Relaxed structures: F-43m AlAs(110) on Fd-3m ZnAl2O4(110)

2 cells of AlAs(110) on 1 of ZnAl2O4(110), with [001] along [1-10]; the film is strained by +0.6% and +0.6% in the plane and −0.3% along its normal. The learned potential PET-MAD placed the film on the substrate, for up to three pairs of terminations. DFT then relaxed up to 6 Å on each side of the interface, with the rest of the substrate held and the rest of the film rigid, and the same atoms of each slab alone.

The interface (46 Al, 18 As, 56 O and 14 Zn atoms), relaxed in r2SCAN+rVV10:
134
Lattice="5.7 0 0 0 8.0611 0 0 0 51.2" pbc="T T F"
O 2.866 4.608 6.708
O 2.851 1.198 7.192
Al 2.853 3.015 7.239
Zn 2.852 5.989 8.017
Al 1.566 0.882 8.533
Al 4.135 0.881 8.538
O 1.526 2.832 8.465
O 4.173 2.827 8.473
O 1.37 7.19 8.463
O 4.332 7.191 8.465
Zn 5.697 3.913 8.598
O 0.002 0.923 9.524
Al 0.001 7.003 9.666
O 2.848 1.16 9.814
Al 2.848 3.041 9.933
O 2.85 4.896 9.97
O 0 5.151 9.972
Zn 0 1.968 11.236
Al 1.438 5.068 11.245
Al 4.261 5.068 11.245
O 1.243 6.94 11.25
O 1.558 3.135 11.278
O 4.139 3.135 11.279
O 4.456 6.94 11.25
Zn 2.85 7.971 11.316
O 2.85 4.924 12.515
O 0 5.153 12.515
Al 2.85 3.023 12.677
Al 0 7.053 12.677
O 0 0.893 12.839
O 2.85 1.122 12.839
Al 1.425 1.008 14.102
Al 4.275 1.008 14.102
O 1.587 2.908 14.102
O 4.113 2.908 14.102
Zn 0 4.03 14.102
Zn 2.85 6.046 14.102
O 1.263 7.168 14.102
O 4.437 7.168 14.102
O 0 0.893 15.365
O 2.85 1.122 15.365
Al 2.85 3.023 15.527
Al 0 7.053 15.527
O 2.85 4.924 15.689
O 0 5.153 15.689
Zn 2.85 0 16.952
Zn 0 2.015 16.952
O 1.587 3.137 16.952
O 4.113 3.137 16.952
Al 1.425 5.038 16.952
Al 4.275 5.038 16.952
O 1.263 6.939 16.952
O 4.437 6.939 16.952
O 2.85 4.924 18.215
O 0 5.153 18.215
Al 2.85 3.023 18.377
Al 0 7.053 18.377
O 0 0.893 18.539
O 2.85 1.122 18.539
Al 1.425 1.008 19.802
Al 4.275 1.008 19.802
O 1.587 2.908 19.802
O 4.113 2.908 19.802
Zn 0 4.03 19.802
Zn 2.85 6.046 19.802
O 1.263 7.168 19.802
O 4.437 7.168 19.802
O 0 0.893 21.065
O 2.85 1.122 21.065
Al 2.85 3.023 21.227
Al 0 7.053 21.227
O 2.85 4.924 21.389
O 0 5.153 21.389
Zn 0.003 2.022 22.64
O 1.577 3.145 22.609
O 4.131 3.147 22.624
O 1.24 6.925 22.642
Zn 2.848 7.97 22.587
Al 1.419 5.049 22.67
Al 4.282 5.05 22.665
O 4.457 6.927 22.657
O 2.856 4.921 23.919
Al 2.855 3.055 23.978
O 5.692 5.109 24.015
O 2.869 1.17 24.094
Al 5.691 6.996 24.195
O 5.676 0.979 24.316
Al 1.509 0.955 25.272
O 1.552 2.877 25.33
O 1.392 7.261 25.313
Al 4.168 0.953 25.356
O 4.354 7.269 25.404
O 4.093 2.853 25.476
Zn 2.876 6.087 25.561
Zn 5.665 4.004 25.718
Al 2.729 3.104 26.682
O 2.76 1.202 26.786
O 2.912 4.813 27.046
As 0.516 3.182 28.229
As 0.419 7.144 28.208
Al 1.907 0.938 28.429
Al 1.933 5.255 28.488
As 3.471 1.151 30.306
Al 4.868 3.183 30.331
Al 4.937 7.199 30.32
As 3.476 5.204 30.38
Al 2.047 1.149 32.33
As 0.618 3.16 32.321
Al 2.033 5.184 32.355
As 0.622 7.204 32.351
As 3.472 1.152 34.337
Al 4.889 3.167 34.337
As 3.472 5.183 34.337
Al 4.889 7.198 34.337
Al 2.039 1.152 36.335
As 0.622 3.168 36.335
Al 2.039 5.182 36.335
As 0.622 7.198 36.335
As 3.472 1.152 38.333
Al 4.889 3.167 38.333
As 3.472 5.183 38.333
Al 4.889 7.198 38.333
Al 2.024 1.154 40.309
As 0.594 3.169 40.347
Al 2.024 5.185 40.309
As 0.594 7.2 40.347
As 3.482 1.149 42.306
As 3.482 5.18 42.306
Al 4.903 3.165 42.415
Al 4.903 7.195 42.415
Al 1.612 1.153 43.848
Al 1.612 5.183 43.848
As 0.46 3.165 44.524
As 0.46 7.195 44.524

The strained slab of F-43m AlAs(110) alone (18 Al and 18 As atoms), relaxed in r2SCAN+rVV10:
36
Lattice="5.7 0 0 0 8.0611 0 0 0 30.24" pbc="T T F"
As 0.481 3.162 6.919
As 0.482 7.193 6.92
Al 1.641 1.147 7.596
Al 1.641 5.177 7.597
Al 4.929 3.162 9.037
Al 4.93 7.193 9.038
As 3.506 1.147 9.137
As 3.506 5.178 9.138
Al 2.052 1.148 11.141
As 0.62 3.163 11.102
Al 2.052 5.178 11.142
As 0.621 7.193 11.102
As 3.495 1.147 13.12
Al 4.913 3.162 13.12
As 3.495 5.178 13.12
Al 4.913 7.192 13.12
Al 2.063 1.147 15.118
As 0.645 3.162 15.118
Al 2.063 5.177 15.118
As 0.645 7.193 15.118
As 3.495 1.147 17.116
Al 4.913 3.162 17.116
As 3.495 5.178 17.116
Al 4.913 7.192 17.116
Al 2.047 1.149 19.092
As 0.618 3.164 19.131
Al 2.047 5.179 19.092
As 0.618 7.194 19.131
As 3.505 1.144 21.09
As 3.505 5.175 21.09
Al 4.926 3.159 21.198
Al 4.926 7.19 21.198
Al 1.635 1.147 22.632
Al 1.635 5.178 22.632
As 0.483 3.159 23.307
As 0.483 7.19 23.307
